Relaxed structures from a DFT study of Mo(CO)6 adsorbed on bare monoclinic HfO2(-111)

They can include metastable forms and reference structures, such as a clean host or a free molecule. Learned potentials proposed many of the starting structures, and made any amorphous part.

A slab (C6Hf36MoO78), relaxed in r2SCAN+rVV10 with the first 36 atoms held:
121
Lattice="11.8704 0 0 -4.9449 11.0328 0 0 0 30" pbc="T T F"
O 7.925 3.174 5
O 2.319 6.852 5
O -3.286 10.529 5
O 10.59 0.415 5.448
O 4.985 4.093 5.448
O -0.62 7.771 5.448
O 4.385 0.5 5.553
O -1.22 4.177 5.553
O 5.045 7.855 5.553
O 8.164 0.628 5.949
Hf 9.442 2.306 5.904
O 2.559 4.306 5.949
Hf 3.837 5.984 5.904
O -3.046 7.983 5.949
Hf -1.768 9.662 5.904
O 1.771 1.988 6.135
O 8.036 5.665 6.135
O 2.431 9.343 6.135
Hf 3.791 2.556 6.16
Hf -1.815 6.234 6.16
Hf 4.451 9.911 6.16
Hf 6.25 0.095 6.445
Hf 0.579 0.316 6.425
Hf 0.645 3.773 6.445
Hf 6.844 3.994 6.425
Hf 6.91 7.45 6.445
Hf 1.239 7.671 6.425
O 5.826 2.099 6.943
O 0.221 5.776 6.943
O 6.486 9.454 6.943
O -0.571 2.208 7.154
O 5.695 5.886 7.154
O 0.089 9.564 7.154
O 8.513 3.061 7.492
O 2.908 6.738 7.492
O -2.697 10.416 7.492
O 3.733 2.877 8.127
O -1.871 6.573 8.136
O 4.398 10.237 8.127
O 6.633 0.175 8.502
O 1.027 3.86 8.496
O 7.304 7.537 8.504
O 0.223 0.257 8.73
O 6.491 3.946 8.733
O 0.889 7.626 8.738
Hf 5.489 2.026 9.029
Hf -0.131 5.714 9.046
Hf 6.154 9.374 9.031
O 4.219 0.428 9.232
O -1.392 4.112 9.2
O 4.882 7.78 9.203
Hf -0.283 2.242 9.266
Hf 5.985 5.926 9.3
Hf 0.361 9.602 9.31
Hf 8.536 3.546 9.498
Hf 2.945 7.188 9.47
Hf -2.677 10.889 9.496
O 9.642 1.675 9.555
O 4.037 5.342 9.556
O -1.575 9.032 9.573
Hf 8.385 0.099 9.719
Hf 2.762 3.749 9.731
Hf -2.824 7.424 9.767
O 1.756 1.831 10.026
O 2.447 9.177 10.029
O 8.024 5.518 10.052
O 7.22 1.924 10.265
O 1.625 5.602 10.267
O -3.985 9.273 10.292
O 4.518 2.895 10.631
O 5.185 10.251 10.63
O -1.081 6.576 10.664
O -0.281 2.704 11.272
O 5.978 6.371 11.322
O 0.412 10.009 11.344
O 8.81 3.548 11.607
O 3.232 7.247 11.61
O -2.381 10.938 11.633
O 2.4 3.669 11.799
O 3.078 11.03 11.792
O -3.186 7.34 11.856
Hf 2.176 9.043 12.17
Hf 1.378 1.798 12.336
Hf 7.597 1.986 12.321
Hf 7.667 5.443 12.349
Hf 1.998 5.666 12.314
Hf -3.609 9.341 12.338
O 0.222 0.107 12.609
Hf 4.46 3.229 12.597
O 0.916 7.48 12.637
Hf 5.134 10.597 12.597
O 6.482 3.761 12.652
Hf -1.14 6.895 12.693
O 5.684 1.425 12.814
O 0.097 5.133 12.787
Hf -1.209 3.476 12.862
O 6.364 8.823 12.883
Hf -0.646 10.898 12.893
Hf 5.084 7.133 12.977
O 9.462 1.586 13.207
O 3.88 5.218 13.152
O -1.719 8.96 13.163
O 3.937 9.074 13.241
O 3.247 1.71 13.289
O -2.343 5.318 13.302
O 0.308 2.602 13.765
O 6.626 6.26 13.801
O 1.201 9.953 13.8
O -0.645 6.939 15.025
C 0.659 9.916 15.015
O -0.407 10.611 15.047
O 3.903 7.173 15.16
C 2.974 7.724 15.614
C 0.135 7.465 15.723
Mo 1.494 8.623 16.593
O 8.49 0.035 16.679
C 2.823 10.185 16.77
C 0.122 9.513 17.896
C 2.05 7.444 18.173
O -0.596 9.967 18.652
O 2.331 6.778 19.059

A slab (C6Hf36MoO78), relaxed in r2SCAN+rVV10 with the first 36 atoms held:
121
Lattice="11.8704 0 0 -4.9449 11.0328 0 0 0 30" pbc="T T F"
O 7.925 3.174 5
O 2.319 6.852 5
O -3.286 10.529 5
O 10.59 0.415 5.448
O 4.985 4.093 5.448
O -0.62 7.771 5.448
O 4.385 0.5 5.553
O -1.22 4.177 5.553
O 5.045 7.855 5.553
O 8.164 0.628 5.949
Hf 9.442 2.306 5.904
O 2.559 4.306 5.949
Hf 3.837 5.984 5.904
O -3.046 7.983 5.949
Hf -1.768 9.662 5.904
O 1.771 1.988 6.135
O 8.036 5.665 6.135
O 2.431 9.343 6.135
Hf 3.791 2.556 6.16
Hf -1.815 6.234 6.16
Hf 4.451 9.911 6.16
Hf 6.25 0.095 6.445
Hf 0.579 0.316 6.425
Hf 0.645 3.773 6.445
Hf 6.844 3.994 6.425
Hf 6.91 7.45 6.445
Hf 1.239 7.671 6.425
O 5.826 2.099 6.943
O 0.221 5.776 6.943
O 6.486 9.454 6.943
O -0.571 2.208 7.154
O 5.695 5.886 7.154
O 0.089 9.564 7.154
O 8.513 3.061 7.492
O 2.908 6.738 7.492
O -2.697 10.416 7.492
O 3.739 2.899 8.129
O -1.871 6.582 8.136
O 4.395 10.231 8.126
O 6.634 0.181 8.49
O 1.032 3.861 8.498
O 7.301 7.529 8.51
O 0.226 0.259 8.736
O 6.498 3.952 8.738
O 0.884 7.618 8.731
Hf 5.482 2.025 9.032
Hf -0.133 5.71 9.045
Hf 6.162 9.374 9.038
O 4.209 0.437 9.193
O -1.392 4.105 9.183
O 4.883 7.779 9.237
Hf -0.28 2.24 9.27
Hf 5.971 5.929 9.311
Hf 0.378 9.6 9.268
Hf 8.544 3.517 9.466
Hf 2.928 7.211 9.493
Hf -2.677 10.887 9.507
O 9.643 1.668 9.56
O 4.032 5.352 9.567
O -1.557 9.034 9.579
Hf 8.369 0.074 9.727
Hf 2.765 3.757 9.737
Hf -2.817 7.456 9.77
O 1.769 1.837 10.032
O 8.053 5.509 10.049
O 2.42 9.187 10.036
O 7.218 1.919 10.268
O 1.619 5.602 10.281
O -3.979 9.271 10.292
O 4.529 2.902 10.643
O 5.158 10.243 10.614
O -1.094 6.557 10.663
O -0.248 2.74 11.269
O 0.416 10.125 11.261
O 6.008 6.3 11.356
O 8.816 3.556 11.577
O 3.24 7.243 11.63
O -2.402 10.934 11.634
O 8.031 0.014 11.811
O 2.428 3.673 11.822
O -3.187 7.346 11.871
Hf 7.785 5.364 12.189
Hf 1.421 1.773 12.326
Hf 7.606 1.998 12.327
Hf 1.997 5.663 12.333
Hf 2.041 9.157 12.332
Hf -3.605 9.368 12.397
O 0.177 0.12 12.523
Hf 4.475 3.233 12.613
O 0.889 7.465 12.575
Hf 5.117 10.581 12.576
O 6.517 3.813 12.688
Hf -1.12 6.903 12.684
O 6.315 8.778 12.734
O 5.705 1.49 12.826
Hf -1.166 3.446 12.877
O 0.118 5.135 12.868
Hf 4.952 7.208 12.884
Hf -0.537 10.838 12.855
O -1.654 8.96 13.116
O 9.477 1.606 13.198
O 3.885 5.265 13.206
O 3.28 1.694 13.309
O -2.333 5.277 13.259
O 3.898 9.064 13.278
O 0.341 2.566 13.768
O 6.804 6.257 13.839
O 0.983 9.969 13.76
O -3.754 9.767 14.772
C 6.535 6.834 15.001
O 5.33 7.245 15.038
O -1.055 6.944 15.079
C -2.107 6.989 15.599
C -3.797 8.934 15.603
O 7.982 4.025 16.479
Mo 8.062 7.211 16.564
C 8.004 5.155 16.657
C 6.397 7.562 17.815
C -2.655 7.661 18.196
O 5.543 7.782 18.53
O -2.029 7.936 19.112

A slab (C6Hf36MoO78), relaxed in r2SCAN+rVV10 with the first 36 atoms held:
121
Lattice="11.8704 0 0 -4.9449 11.0328 0 0 0 30" pbc="T T F"
O 7.925 3.174 5
O 2.319 6.852 5
O -3.286 10.529 5
O 10.59 0.415 5.448
O 4.985 4.093 5.448
O -0.62 7.771 5.448
O 4.385 0.5 5.553
O -1.22 4.177 5.553
O 5.045 7.855 5.553
O 8.164 0.628 5.949
Hf 9.442 2.306 5.904
O 2.559 4.306 5.949
Hf 3.837 5.984 5.904
O -3.046 7.983 5.949
Hf -1.768 9.662 5.904
O 1.771 1.988 6.135
O 8.036 5.665 6.135
O 2.431 9.343 6.135
Hf 3.791 2.556 6.16
Hf -1.815 6.234 6.16
Hf 4.451 9.911 6.16
Hf 6.25 0.095 6.445
Hf 0.579 0.316 6.425
Hf 0.645 3.773 6.445
Hf 6.844 3.994 6.425
Hf 6.91 7.45 6.445
Hf 1.239 7.671 6.425
O 5.826 2.099 6.943
O 0.221 5.776 6.943
O 6.486 9.454 6.943
O -0.571 2.208 7.154
O 5.695 5.886 7.154
O 0.089 9.564 7.154
O 8.513 3.061 7.492
O 2.908 6.738 7.492
O -2.697 10.416 7.492
O 3.727 2.876 8.129
O -1.872 6.568 8.136
O 4.397 10.25 8.126
O 6.627 0.171 8.502
O 1.028 3.864 8.493
O 7.303 7.528 8.502
O 0.226 0.26 8.733
O 6.497 3.943 8.733
O 0.887 7.625 8.729
Hf -0.128 5.698 9.032
Hf 6.144 9.378 9.036
Hf 5.491 2.031 9.056
O -1.402 4.113 9.201
O 4.883 7.781 9.194
O 4.219 0.427 9.268
Hf -0.279 2.25 9.264
Hf 5.985 5.914 9.276
Hf 0.358 9.596 9.291
Hf 8.527 3.517 9.526
O 4.031 5.364 9.541
Hf 2.939 7.199 9.46
O -1.585 9.022 9.545
Hf -2.686 10.88 9.49
O 9.661 1.672 9.574
Hf 8.377 0.114 9.729
Hf 2.773 3.765 9.741
Hf -2.842 7.426 9.758
O 1.763 1.833 10.043
O 2.437 9.189 10.032
O 8.034 5.5 10.068
O 7.227 1.912 10.286
O 1.616 5.613 10.273
O -3.995 9.262 10.3
O 4.522 2.972 10.612
O 5.161 10.221 10.631
O -1.07 6.587 10.652
O -0.245 2.802 11.25
O 6 6.362 11.296
O 0.381 9.914 11.347
O 3.223 7.267 11.577
O -2.368 10.882 11.608
O 8.785 3.527 11.664
O 2.431 3.71 11.828
O -3.186 7.346 11.85
O 3.087 11.008 11.801
Hf 2.191 9.058 12.175
Hf 1.363 1.809 12.31
Hf 2.004 5.701 12.333
Hf 7.678 5.408 12.355
Hf -3.609 9.332 12.368
O 0.209 0.118 12.472
O 5.552 1.393 12.508
Hf 7.579 1.923 12.466
Hf 4.449 3.224 12.621
Hf -1.118 6.902 12.623
Hf 5.139 10.59 12.598
O 6.48 3.726 12.711
O 0.931 7.515 12.732
O 0.107 5.171 12.836
Hf -0.678 10.861 12.799
Hf -1.206 3.477 12.851
Hf 5.099 7.125 12.896
O 6.378 8.837 12.906
O 9.598 1.566 13.124
O 3.21 1.684 13.222
O 3.859 5.34 13.21
O -1.664 8.917 13.183
O -2.326 5.355 13.311
O 3.934 9.013 13.296
O 0.318 2.604 13.754
O 6.609 6.257 13.782
O 1.217 10.113 13.805
O 7.259 0.91 14.434
C 6.32 0.099 14.657
O -3.052 10.627 14.961
O 4.763 3.104 15.063
C -1.978 10.868 15.343
C 4.71 2.089 15.629
O 0.042 8.038 16.11
Mo 4.73 0.19 16.236
C -0.04 9.169 16.252
C 6.343 0.459 17.533
C 3.534 0.401 17.88
O 7.196 0.598 18.271
O 2.874 0.558 18.799

A slab (C6Hf36MoO78), relaxed in r2SCAN+rVV10 with the first 36 atoms held:
121
Lattice="11.8704 0 0 -4.9449 11.0328 0 0 0 30" pbc="T T F"
O 7.925 3.174 5
O 2.319 6.852 5
O -3.286 10.529 5
O 10.59 0.415 5.448
O 4.985 4.093 5.448
O -0.62 7.771 5.448
O 4.385 0.5 5.553
O -1.22 4.177 5.553
O 5.045 7.855 5.553
O 8.164 0.628 5.949
Hf 9.442 2.306 5.904
O 2.559 4.306 5.949
Hf 3.837 5.984 5.904
O -3.046 7.983 5.949
Hf -1.768 9.662 5.904
O 1.771 1.988 6.135
O 8.036 5.665 6.135
O 2.431 9.343 6.135
Hf 3.791 2.556 6.16
Hf -1.815 6.234 6.16
Hf 4.451 9.911 6.16
Hf 6.25 0.095 6.445
Hf 0.579 0.316 6.425
Hf 0.645 3.773 6.445
Hf 6.844 3.994 6.425
Hf 6.91 7.45 6.445
Hf 1.239 7.671 6.425
O 5.826 2.099 6.943
O 0.221 5.776 6.943
O 6.486 9.454 6.943
O -0.571 2.208 7.154
O 5.695 5.886 7.154
O 0.089 9.564 7.154
O 8.513 3.061 7.492
O 2.908 6.738 7.492
O -2.697 10.416 7.492
O 3.732 2.891 8.13
O -1.867 6.581 8.131
O 4.399 10.245 8.13
O 6.636 0.172 8.502
O 1.033 3.866 8.498
O 7.3 7.537 8.499
O 0.225 0.261 8.732
O 6.491 3.941 8.732
O 0.888 7.626 8.741
Hf 5.484 2.028 9.027
Hf 6.147 9.372 9.033
Hf -0.12 5.711 9.053
O 4.215 0.43 9.216
O -1.391 4.108 9.184
O 4.871 7.782 9.192
Hf -0.282 2.247 9.266
Hf 5.986 5.921 9.269
Hf 0.362 9.606 9.311
Hf 8.543 3.538 9.495
Hf 2.932 7.18 9.48
Hf -2.679 10.899 9.491
O 9.648 1.665 9.565
O 4.043 5.347 9.565
O -1.571 9.037 9.588
Hf 8.384 0.091 9.729
Hf 2.754 3.769 9.752
Hf -2.824 7.425 9.755
O 1.759 1.846 10.033
O 8.033 5.51 10.04
O 2.446 9.174 10.04
O 7.221 1.91 10.268
O 1.619 5.607 10.296
O -3.985 9.279 10.281
O 4.511 2.892 10.63
O 5.178 10.232 10.646
O -1.106 6.554 10.651
O -0.267 2.736 11.269
O 6.031 6.43 11.265
O 0.432 10.061 11.337
O 8.829 3.537 11.594
O 3.219 7.249 11.623
O -2.386 10.961 11.621
O 2.405 3.704 11.834
O -3.183 7.352 11.849
O 3.089 11.013 11.819
Hf 2.166 9.049 12.184
Hf 1.382 1.816 12.334
Hf 7.612 1.983 12.321
Hf 7.691 5.439 12.325
Hf -3.605 9.362 12.321
Hf 2.011 5.69 12.413
O 0.852 7.52 12.539
O 0.214 0.123 12.598
Hf 4.485 3.238 12.589
O 6.505 3.765 12.615
Hf 5.132 10.579 12.62
Hf -1.157 6.909 12.667
O 5.705 1.434 12.839
O 0.088 5.161 12.822
Hf -1.203 3.487 12.86
Hf 5.118 7.131 12.872
O 6.374 8.837 12.875
Hf -0.65 10.921 12.874
O 4.002 5.229 13.086
O -1.718 8.991 13.136
O 9.471 1.584 13.214
O 3.253 1.724 13.277
O -2.354 5.307 13.28
O 3.934 9.018 13.294
O 0.313 2.613 13.768
O 6.624 6.262 13.765
O 1.162 9.921 13.835
O 2.26 6.378 14.675
C 0.564 9.916 15.024
O -0.455 10.679 15.025
O -1.051 7.008 15.07
C 1.971 7.237 15.429
C -0.359 7.566 15.832
O 3.841 10.279 16.416
Mo 1.163 8.541 16.633
C 2.897 9.666 16.618
C -0.002 9.78 17.891
C 1.567 7.337 18.249
O -0.679 10.398 18.56
O 1.763 6.655 19.145
